Relaxed structures from a DFT study of SiBrCH3 adsorbed on Si-terminated tetragonal WSi2(112)

They can include metastable forms and reference structures, such as a clean host or a free molecule. Learned potentials proposed many of the starting structures, and made any amorphous part.

A slab (BrCH3Si61W24), relaxed in rev-vdW-DF2 with the first 48 atoms held:
90
Lattice="12.8777 0 0 -3.2607 9.6582 0 0 0 25" pbc="T T F"
Si 3.079 3.092 6
Si 9.518 3.092 6
Si -0.154 6.311 6
Si 6.285 6.311 6
Si 3.051 9.531 6
Si 9.49 9.531 6
Si 5.51 2.3 6.67
Si 11.949 2.3 6.67
Si 2.276 5.519 6.67
Si 8.715 5.519 6.67
Si -0.957 8.739 6.67
Si 5.482 8.739 6.67
W 1.479 1.485 7.322
W 7.918 1.485 7.322
W 4.685 4.705 7.322
W 11.124 4.705 7.322
W 1.451 7.924 7.322
W 7.89 7.924 7.322
Si 3.887 0.671 7.973
Si 10.326 0.671 7.973
Si 0.654 3.89 7.973
Si 7.093 3.89 7.973
Si 3.86 7.109 7.973
Si 10.299 7.109 7.973
Si 3.085 3.098 8.643
Si 9.524 3.098 8.643
Si -0.148 6.317 8.643
Si 6.29 6.317 8.643
Si 3.057 9.537 8.643
Si 9.496 9.537 8.643
W 5.493 2.283 9.294
W 11.932 2.283 9.294
W 2.26 5.503 9.294
W 8.699 5.503 9.294
W -0.973 8.722 9.294
W 5.465 8.722 9.294
Si 1.462 1.468 9.946
Si 7.901 1.468 9.946
Si 4.668 4.688 9.946
Si 11.107 4.688 9.946
Si 1.435 7.907 9.946
Si 7.874 7.907 9.946
Si 3.893 0.676 10.616
Si 10.332 0.676 10.616
Si 0.66 3.896 10.616
Si 7.099 3.896 10.616
Si 3.866 7.115 10.616
Si 10.304 7.115 10.616
W 3.075 3.097 11.278
W 9.513 3.088 11.272
W -0.153 6.306 11.275
W 6.283 6.31 11.28
W 3.05 9.524 11.269
W 9.486 9.524 11.272
Si 5.502 2.303 11.883
Si 11.937 2.295 11.874
Si 2.28 5.523 11.923
Si 8.707 5.513 11.883
Si -0.956 8.733 11.88
Si 5.461 8.742 11.887
Si 7.906 7.896 12.709
Si 1.463 1.444 12.757
Si 7.915 1.454 12.753
Si 4.655 4.684 12.774
Si 11.106 4.667 12.758
Si 1.439 7.88 12.776
W 3.918 0.7 13.179
W 10.37 0.718 13.182
W 0.661 3.909 13.164
W 7.12 3.923 13.181
W 10.33 7.142 13.184
W 3.905 7.163 13.24
Si 3.097 3.017 13.881
Si 9.519 3.039 13.891
Si 6.291 6.224 13.906
Si -0.147 6.265 13.891
Si 3.067 9.498 13.862
Si 9.505 9.485 13.89
Si -0.697 2.203 14.375
Si 5.771 2.172 14.398
Si 8.971 5.396 14.386
Si 5.876 8.563 14.353
Si -0.757 8.659 14.39
Si 2.393 5.237 14.512
Si 3.479 6.808 15.755
H 1.586 8.265 16.416
C 2.5 7.91 16.918
Br 5.14 5.903 17.05
H 3.106 8.784 17.207
H 2.223 7.36 17.828

A slab (BrCH3Si61W24), relaxed in rev-vdW-DF2 with the first 48 atoms held:
90
Lattice="12.8777 0 0 -3.2607 9.6582 0 0 0 25" pbc="T T F"
Si 3.079 3.092 6
Si 9.518 3.092 6
Si -0.154 6.311 6
Si 6.285 6.311 6
Si 3.051 9.531 6
Si 9.49 9.531 6
Si 5.51 2.3 6.67
Si 11.949 2.3 6.67
Si 2.276 5.519 6.67
Si 8.715 5.519 6.67
Si -0.957 8.739 6.67
Si 5.482 8.739 6.67
W 1.479 1.485 7.322
W 7.918 1.485 7.322
W 4.685 4.705 7.322
W 11.124 4.705 7.322
W 1.451 7.924 7.322
W 7.89 7.924 7.322
Si 3.887 0.671 7.973
Si 10.326 0.671 7.973
Si 0.654 3.89 7.973
Si 7.093 3.89 7.973
Si 3.86 7.109 7.973
Si 10.299 7.109 7.973
Si 3.085 3.098 8.643
Si 9.524 3.098 8.643
Si -0.148 6.317 8.643
Si 6.29 6.317 8.643
Si 3.057 9.537 8.643
Si 9.496 9.537 8.643
W 5.493 2.283 9.294
W 11.932 2.283 9.294
W 2.26 5.503 9.294
W 8.699 5.503 9.294
W -0.973 8.722 9.294
W 5.465 8.722 9.294
Si 1.462 1.468 9.946
Si 7.901 1.468 9.946
Si 4.668 4.688 9.946
Si 11.107 4.688 9.946
Si 1.435 7.907 9.946
Si 7.874 7.907 9.946
Si 3.893 0.676 10.616
Si 10.332 0.676 10.616
Si 0.66 3.896 10.616
Si 7.099 3.896 10.616
Si 3.866 7.115 10.616
Si 10.304 7.115 10.616
W 3.074 3.087 11.272
W 9.514 3.097 11.278
W -0.156 6.31 11.28
W 6.286 6.306 11.275
W 3.047 9.524 11.273
W 9.489 9.524 11.269
Si 5.499 2.295 11.874
Si 11.941 2.304 11.883
Si 2.268 5.513 11.882
Si 8.719 5.523 11.923
Si -0.978 8.742 11.887
Si 5.483 8.733 11.88
Si 1.467 7.896 12.709
Si 7.902 1.444 12.757
Si 1.476 1.453 12.754
Si 4.667 4.667 12.758
Si 11.094 4.683 12.774
Si 7.878 7.88 12.775
W 3.931 0.718 13.181
W 10.357 0.7 13.179
W 0.681 3.923 13.181
W 7.1 3.909 13.164
W 3.891 7.142 13.184
W 10.344 7.163 13.24
Si 3.081 3.038 13.891
Si 9.536 3.016 13.881
Si -0.148 6.224 13.906
Si 6.291 6.264 13.891
Si 3.067 9.483 13.89
Si 9.505 9.497 13.863
Si -0.667 2.172 14.398
Si 5.744 2.201 14.374
Si 2.533 5.395 14.386
Si -0.562 8.563 14.353
Si 5.687 8.655 14.389
Si 8.835 5.234 14.512
Si 9.917 6.807 15.755
H 8.031 8.278 16.416
C 8.938 7.907 16.92
Br -1.296 5.907 17.049
H 9.551 8.769 17.226
H 8.647 7.348 17.821

A slab (BrCH3Si61W24), relaxed in rev-vdW-DF2 with the first 48 atoms held:
90
Lattice="12.8777 0 0 -3.2607 9.6582 0 0 0 25" pbc="T T F"
Si 3.079 3.092 6
Si 9.518 3.092 6
Si -0.154 6.311 6
Si 6.285 6.311 6
Si 3.051 9.531 6
Si 9.49 9.531 6
Si 5.51 2.3 6.67
Si 11.949 2.3 6.67
Si 2.276 5.519 6.67
Si 8.715 5.519 6.67
Si -0.957 8.739 6.67
Si 5.482 8.739 6.67
W 1.479 1.485 7.322
W 7.918 1.485 7.322
W 4.685 4.705 7.322
W 11.124 4.705 7.322
W 1.451 7.924 7.322
W 7.89 7.924 7.322
Si 3.887 0.671 7.973
Si 10.326 0.671 7.973
Si 0.654 3.89 7.973
Si 7.093 3.89 7.973
Si 3.86 7.109 7.973
Si 10.299 7.109 7.973
Si 3.085 3.098 8.643
Si 9.524 3.098 8.643
Si -0.148 6.317 8.643
Si 6.29 6.317 8.643
Si 3.057 9.537 8.643
Si 9.496 9.537 8.643
W 5.493 2.283 9.294
W 11.932 2.283 9.294
W 2.26 5.503 9.294
W 8.699 5.503 9.294
W -0.973 8.722 9.294
W 5.465 8.722 9.294
Si 1.462 1.468 9.946
Si 7.901 1.468 9.946
Si 4.668 4.688 9.946
Si 11.107 4.688 9.946
Si 1.435 7.907 9.946
Si 7.874 7.907 9.946
Si 3.893 0.676 10.616
Si 10.332 0.676 10.616
Si 0.66 3.896 10.616
Si 7.099 3.896 10.616
Si 3.866 7.115 10.616
Si 10.304 7.115 10.616
W 3.074 3.088 11.272
W 9.513 3.097 11.275
W -0.156 6.31 11.28
W 6.287 6.306 11.276
W 3.048 9.524 11.273
W 9.489 9.525 11.269
Si 5.497 2.295 11.873
Si 11.941 2.303 11.881
Si 2.269 5.514 11.884
Si 8.721 5.523 11.921
Si -0.977 8.741 11.889
Si 5.484 8.734 11.88
Si 1.465 7.902 12.717
Si 1.471 1.45 12.757
Si 7.903 1.447 12.758
Si 4.666 4.668 12.757
Si 11.093 4.677 12.781
Si 7.884 7.883 12.779
W 3.929 0.719 13.181
W 10.355 0.703 13.176
W 0.682 3.92 13.183
W 7.098 3.908 13.161
W 3.893 7.143 13.185
W 10.347 7.157 13.241
Si 3.08 3.039 13.889
Si 9.532 3.035 13.883
Si -0.132 6.244 13.881
Si 6.291 6.273 13.888
Si 3.067 9.486 13.891
Si 9.497 9.489 13.877
Si -0.678 2.171 14.393
Si 5.738 2.203 14.373
Si 2.538 5.395 14.39
Si -0.598 8.591 14.368
Si 5.689 8.665 14.389
Si 8.763 5.285 14.512
Si 10.018 6.716 15.767
H -1.169 5.053 16.5
C -1.648 5.927 16.971
Br 8.799 8.188 17.012
H -0.865 6.643 17.265
H 10.7 5.601 17.877

A slab (BrCH3Si61W24), relaxed in rev-vdW-DF2 with the first 48 atoms held:
90
Lattice="12.8777 0 0 -3.2607 9.6582 0 0 0 25" pbc="T T F"
Si 3.079 3.092 6
Si 9.518 3.092 6
Si -0.154 6.311 6
Si 6.285 6.311 6
Si 3.051 9.531 6
Si 9.49 9.531 6
Si 5.51 2.3 6.67
Si 11.949 2.3 6.67
Si 2.276 5.519 6.67
Si 8.715 5.519 6.67
Si -0.957 8.739 6.67
Si 5.482 8.739 6.67
W 1.479 1.485 7.322
W 7.918 1.485 7.322
W 4.685 4.705 7.322
W 11.124 4.705 7.322
W 1.451 7.924 7.322
W 7.89 7.924 7.322
Si 3.887 0.671 7.973
Si 10.326 0.671 7.973
Si 0.654 3.89 7.973
Si 7.093 3.89 7.973
Si 3.86 7.109 7.973
Si 10.299 7.109 7.973
Si 3.085 3.098 8.643
Si 9.524 3.098 8.643
Si -0.148 6.317 8.643
Si 6.29 6.317 8.643
Si 3.057 9.537 8.643
Si 9.496 9.537 8.643
W 5.493 2.283 9.294
W 11.932 2.283 9.294
W 2.26 5.503 9.294
W 8.699 5.503 9.294
W -0.973 8.722 9.294
W 5.465 8.722 9.294
Si 1.462 1.468 9.946
Si 7.901 1.468 9.946
Si 4.668 4.688 9.946
Si 11.107 4.688 9.946
Si 1.435 7.907 9.946
Si 7.874 7.907 9.946
Si 3.893 0.676 10.616
Si 10.332 0.676 10.616
Si 0.66 3.896 10.616
Si 7.099 3.896 10.616
Si 3.866 7.115 10.616
Si 10.304 7.115 10.616
W 3.082 3.083 11.265
W 9.532 3.102 11.33
W -0.157 6.313 11.272
W 6.276 6.312 11.268
W 3.041 9.53 11.273
W 9.498 9.526 11.288
Si 5.504 2.291 11.881
Si 11.933 2.302 11.927
Si 2.275 5.519 11.872
Si 8.716 5.511 11.879
Si -0.964 8.728 11.881
Si 5.469 8.736 11.879
Si 1.49 1.463 12.698
Si 11.132 4.705 12.729
Si 1.429 7.895 12.745
Si 7.839 7.907 12.738
Si 7.87 1.453 12.758
Si 4.653 4.678 12.753
W 3.909 0.699 13.186
W 10.339 0.68 13.162
W 0.709 3.914 13.156
W 7.116 3.926 13.177
W 3.884 7.14 13.188
W 10.325 7.142 13.183
Si 9.408 3.032 13.941
Si 3.06 3.078 13.881
Si -0.172 6.256 13.898
Si 6.224 6.322 13.88
Si 3.018 9.534 13.893
Si 9.457 9.471 13.896
Si 5.484 2.437 14.397
Si 2.302 5.565 14.371
Si 8.575 5.763 14.363
Si -0.799 8.673 14.387
Si 5.443 8.891 14.384
Si -0.586 2.128 14.459
Si 10.717 2.996 15.927
H 9.54 1.003 16.835
Br -1.578 4.922 16.999
C 9.796 1.996 17.229
H 8.873 2.518 17.52
H 10.432 1.887 18.119

A slab (BrCH3Si61W24), relaxed in rev-vdW-DF2 with the first 48 atoms held:
90
Lattice="12.8777 0 0 -3.2607 9.6582 0 0 0 25" pbc="T T F"
Si 3.079 3.092 6
Si 9.518 3.092 6
Si -0.154 6.311 6
Si 6.285 6.311 6
Si 3.051 9.531 6
Si 9.49 9.531 6
Si 5.51 2.3 6.67
Si 11.949 2.3 6.67
Si 2.276 5.519 6.67
Si 8.715 5.519 6.67
Si -0.957 8.739 6.67
Si 5.482 8.739 6.67
W 1.479 1.485 7.322
W 7.918 1.485 7.322
W 4.685 4.705 7.322
W 11.124 4.705 7.322
W 1.451 7.924 7.322
W 7.89 7.924 7.322
Si 3.887 0.671 7.973
Si 10.326 0.671 7.973
Si 0.654 3.89 7.973
Si 7.093 3.89 7.973
Si 3.86 7.109 7.973
Si 10.299 7.109 7.973
Si 3.085 3.098 8.643
Si 9.524 3.098 8.643
Si -0.148 6.317 8.643
Si 6.29 6.317 8.643
Si 3.057 9.537 8.643
Si 9.496 9.537 8.643
W 5.493 2.283 9.294
W 11.932 2.283 9.294
W 2.26 5.503 9.294
W 8.699 5.503 9.294
W -0.973 8.722 9.294
W 5.465 8.722 9.294
Si 1.462 1.468 9.946
Si 7.901 1.468 9.946
Si 4.668 4.688 9.946
Si 11.107 4.688 9.946
Si 1.435 7.907 9.946
Si 7.874 7.907 9.946
Si 3.893 0.676 10.616
Si 10.332 0.676 10.616
Si 0.66 3.896 10.616
Si 7.099 3.896 10.616
Si 3.866 7.115 10.616
Si 10.304 7.115 10.616
W 3.074 3.097 11.275
W 9.513 3.088 11.272
W -0.152 6.306 11.276
W 6.283 6.31 11.28
W 3.051 9.525 11.269
W 9.487 9.525 11.272
Si 5.502 2.303 11.882
Si 11.937 2.295 11.873
Si 2.283 5.523 11.921
Si 8.708 5.514 11.884
Si -0.956 8.734 11.88
Si 5.462 8.741 11.889
Si 7.904 7.902 12.717
Si 1.465 1.446 12.758
Si 7.91 1.45 12.756
Si 4.655 4.677 12.78
Si 11.105 4.668 12.756
Si 1.445 7.883 12.778
W 3.917 0.703 13.176
W 10.368 0.719 13.181
W 0.66 3.908 13.161
W 7.121 3.92 13.183
W 10.332 7.143 13.185
W 3.908 7.157 13.241
Si 3.094 3.033 13.882
Si 9.519 3.039 13.889
Si 6.307 6.244 13.881
Si -0.147 6.272 13.888
Si 3.059 9.488 13.877
Si 9.506 9.486 13.891
Si -0.701 2.204 14.373
Si 5.762 2.171 14.393
Si 8.977 5.395 14.39
Si 5.841 8.593 14.367
Si -0.747 8.662 14.389
Si 2.329 5.282 14.511
Si 3.577 6.718 15.768
H 5.266 5.057 16.511
C 4.789 5.934 16.976
Br 2.352 8.188 17.009
H 5.571 6.652 17.266
H 4.256 5.614 17.883
